Relaxed structures: Al0.625Ga0.375As/In0.0625Al0.1875Ga0.75As0.375P0.625 on GaAs(001)

Each layer is strained to the substrate's lattice, and an alloy is one quasirandom cell.

Bulk In0.0625Al0.1875Ga0.75As0.375P0.625, strained in its (001) plane (3 Al, 6 As, 12 Ga, 1 In and 10 P atoms), relaxed in r2SCAN+rVV10:
32
Lattice="7.9917 0 0 0 7.9917 0 0 0 10.9022" pbc="T T T"
Ga 0.002 0.05 0.741
Ga 3.995 0.05 0.746
Ga 0.052 3.948 0.693
Ga 3.942 3.945 0.696
P 2.01 3.98 2.05
As 5.979 3.98 2.04
P 1.999 0.016 2.07
P 5.993 0.018 2.067
Ga 2.011 2.008 3.382
Ga 5.976 1.964 3.425
Al 2.011 5.983 3.363
Ga 5.974 6.029 3.401
P 3.982 1.986 4.745
P 0.009 2.074 4.665
P 0.009 5.914 4.656
P 3.982 6.009 4.742
Al 0.002 3.989 6.038
In 0.046 0.004 6.098
Ga 3.952 0.01 6.097
Ga 3.996 3.989 6.055
As 1.994 3.982 7.473
As 5.999 3.978 7.473
P 2.096 0.017 7.553
As 5.905 0.013 7.554
Al 2.018 6.031 8.833
Ga 2.019 1.964 8.907
Ga 5.975 5.976 8.89
Ga 5.98 2.01 8.952
P 0.016 1.984 10.244
As 0.018 6.009 10.246
P 3.985 1.995 10.267
As 3.978 5.996 10.276

A superlattice of the two layers (21 Al, 31 As, 26 Ga, 1 In and 17 P atoms), relaxed in r2SCAN:
96
Lattice="7.9917 0 0 0 7.9917 0 0 0 33.3623" pbc="T T T"
Ga 3.998 4.001 0.656
Al 7.99 4.003 0.655
Al 0.009 7.986 0.681
Al 3.988 7.986 0.674
As 1.996 4 2.083
As 5.996 3.999 2.083
As 2.001 7.988 2.105
As 5.992 7.99 2.088
Al 2 2.004 3.51
Al 5.992 2 3.505
Al 2 5.988 3.518
Al 5.992 5.993 3.51
As 3.998 2 4.93
As 7.99 1.998 4.928
As 3.998 5.992 4.935
As 7.989 5.994 4.932
Al 0.003 0.001 6.354
Ga 3.998 0.001 6.36
Ga -0.001 3.995 6.358
Ga 3.997 3.995 6.359
As 1.996 0.001 7.781
As 5.997 0.001 7.78
As 1.998 3.995 7.781
As 5.993 3.995 7.78
Al 1.999 1.999 9.198
Ga 5.991 2 9.204
Al 1.999 5.993 9.197
Ga 5.991 5.992 9.203
As 0.002 2.001 10.623
As 3.993 1.997 10.626
As 0.002 5.991 10.622
As 3.993 5.994 10.625
Al 4.004 0 12.048
Al 7.984 0 12.035
Al 7.987 3.996 12.047
Ga 3.997 3.996 12.052
As 1.993 0 13.448
As 5.999 0 13.472
As 1.991 3.995 13.479
As 5.997 3.996 13.483
Al 1.993 1.982 14.885
Al 5.995 1.994 14.901
Al 1.993 6.009 14.884
Al 5.995 5.998 14.901
As 0.006 1.986 16.32
As 3.987 1.976 16.302
As 0.006 6.005 16.318
As 3.986 6.015 16.3
Ga 0.045 3.996 17.726
Ga 3.948 3.996 17.681
Ga 0.002 -0.001 17.771
Ga 3.991 7.991 17.763
P 2.021 4 19.061
As 5.967 3.998 19.065
P 2.001 7.988 19.098
P 5.987 7.988 19.096
Ga 2.014 2.012 20.391
Ga 5.969 1.964 20.439
Al 2.014 5.98 20.411
Ga 5.969 6.026 20.452
P 0.009 2.074 21.685
P 0.01 5.912 21.704
P 3.979 1.986 21.775
P 3.979 6.008 21.795
In 0.045 0.009 23.142
Ga 3.95 0.014 23.144
Al 0.001 3.982 23.079
Ga 3.994 3.985 23.103
As 1.992 3.98 24.522
As 5.999 3.974 24.522
P 2.096 0.018 24.608
As 5.901 0.015 24.61
Al 2.021 6.027 25.892
Ga 5.974 5.972 25.949
Ga 2.021 1.967 25.967
Ga 5.978 2.014 26.015
P 0.018 1.985 27.305
P 3.984 2.003 27.343
As 0.02 6.007 27.306
As 3.977 5.988 27.35
Ga 0.003 0.05 28.705
Ga 3.995 0.051 28.717
Ga 0.056 3.945 28.662
Ga 3.942 3.945 28.702
P 1.997 0.019 30.041
P 5.997 0.022 30.036
As 6.004 3.979 30.033
P 1.989 3.978 30.054
Ga 1.995 1.994 31.386
Ga 5.998 1.957 31.417
Al 1.994 5.999 31.352
Ga 5.997 6.04 31.38
P 0.008 1.987 32.73
P 3.99 1.989 32.719
P 0.008 6.006 32.699
P 3.988 6.003 32.69
